Relaxed structures: β-Al0.25In0.5Ga1.25O3/β-AlIn0.25Ga0.75O3 on β-Al0.25In0.25Ga1.5O3(−201)

Each layer is strained to the substrate's lattice, and an alloy is one ordered cell. In a superlattice, the layers' middles were held while the interfaces relaxed.

A superlattice of the two layers (Al15Ga24In9O72), relaxed in r2SCAN:
120
Lattice="14.9272 0 0 0 3.07 0 5.9592 0 28.2905" pbc="T T T"
Al 9.919 0 -0.001
Al 12.554 1.535 0.044
In 5.098 0 0.08
Al 2.229 1.535 0.06
O 13.228 0 0.977
O 10.873 1.535 0.973
O 3.162 0 1.111
O 5.901 1.535 1.234
O 8.494 0 1.273
O 0.811 1.535 1.273
Ga 14.888 0 1.86
Ga 7.608 1.535 1.854
Ga 11.002 1.535 2.831
Ga 3.403 0 2.982
O 10.206 0 3.476
O 12.672 1.535 3.547
O 2.597 1.535 3.575
O 15.234 0 3.729
O 7.49 1.535 3.723
O 5.042 0 3.847
In 8.542 0 4.841
In 13.335 0 4.791
Al 1.226 1.535 4.797
Ga 5.687 1.535 4.843
O 1.846 0 5.753
O 14.486 1.535 5.844
O 6.648 0 5.939
O 4.261 1.535 6.141
O 9.224 1.535 6.06
O 11.721 0 6.194
Ga 3.431 0 6.716
Ga 10.874 1.535 6.776
Ga 14.5 1.535 7.691
Ga 6.884 0 7.805
O 13.656 0 8.274
O 6.073 1.535 8.404
O 16.163 1.535 8.395
O 3.78 0 8.575
O 10.914 1.535 8.616
O 8.522 0 8.672
In 12.004 0 9.641
In 16.816 0 9.644
Al 4.69 1.535 9.61
Ga 9.15 1.535 9.695
O 5.306 0 10.579
O 10.107 0 10.743
O 3.031 1.535 10.662
O 12.663 1.535 10.872
O 15.18 0 10.997
O 7.728 1.535 10.959
Ga 6.896 0 11.523
Ga 14.322 1.535 11.545
Ga 3.075 1.535 12.504
Ga 10.336 0 12.589
O 17.141 0 13.068
O 4.732 1.535 13.22
O 9.545 1.535 13.198
O 7.278 0 13.375
O 14.342 1.535 13.378
O 11.96 0 13.466
In 15.443 0 14.389
Al 8.189 1.535 14.417
In 5.411 0 14.461
Ga 12.578 1.535 14.476
O 8.833 0 15.391
O 13.547 0 15.505
O 6.573 1.535 15.464
O 16.125 1.535 15.603
O 3.734 0 15.764
O 11.128 1.535 15.759
Al 10.378 0 16.255
Ga 17.784 1.535 16.271
Ga 6.67 1.535 17.311
Ga 13.794 0 17.354
O 5.752 0 17.77
O 12.933 1.535 17.899
O 10.56 0 18.064
O 17.773 1.535 18.106
O 15.431 0 18.194
O 8.269 1.535 18.167
In 4.038 0 19.064
Al 8.95 0 19.083
Al 11.542 1.535 19.088
Al 16.081 1.535 19.131
O 12.244 0 20.045
O 9.897 1.535 20.025
O 17.02 0 20.11
O 4.843 1.535 20.212
O 7.477 0 20.288
O 14.632 1.535 20.32
Al 13.859 0 20.835
Ga 6.56 1.535 20.786
Ga 10.134 1.535 21.88
Ga 17.275 0 21.963
O 9.271 0 22.418
O 16.418 1.535 22.499
O 14.048 0 22.649
O 6.381 1.535 22.647
O 18.916 0 22.793
O 11.746 1.535 22.75
In 7.538 0 23.695
Al 12.425 0 23.66
Al 15.042 1.535 23.708
Al 19.581 1.535 23.704
O 13.392 1.535 24.639
O 5.596 0 24.736
O 15.745 0 24.652
O 8.358 1.535 24.833
O 10.972 0 24.902
O 18.129 1.535 24.936
Ga 10.071 1.535 25.442
Al 17.356 0 25.462
Ga 13.596 1.535 26.504
Ga 5.86 0 26.609
O 12.737 0 27.044
O 19.917 1.535 27.139
O 17.515 0 27.28
O 9.911 1.535 27.31
O 7.517 0 27.43
O 15.204 1.535 27.379
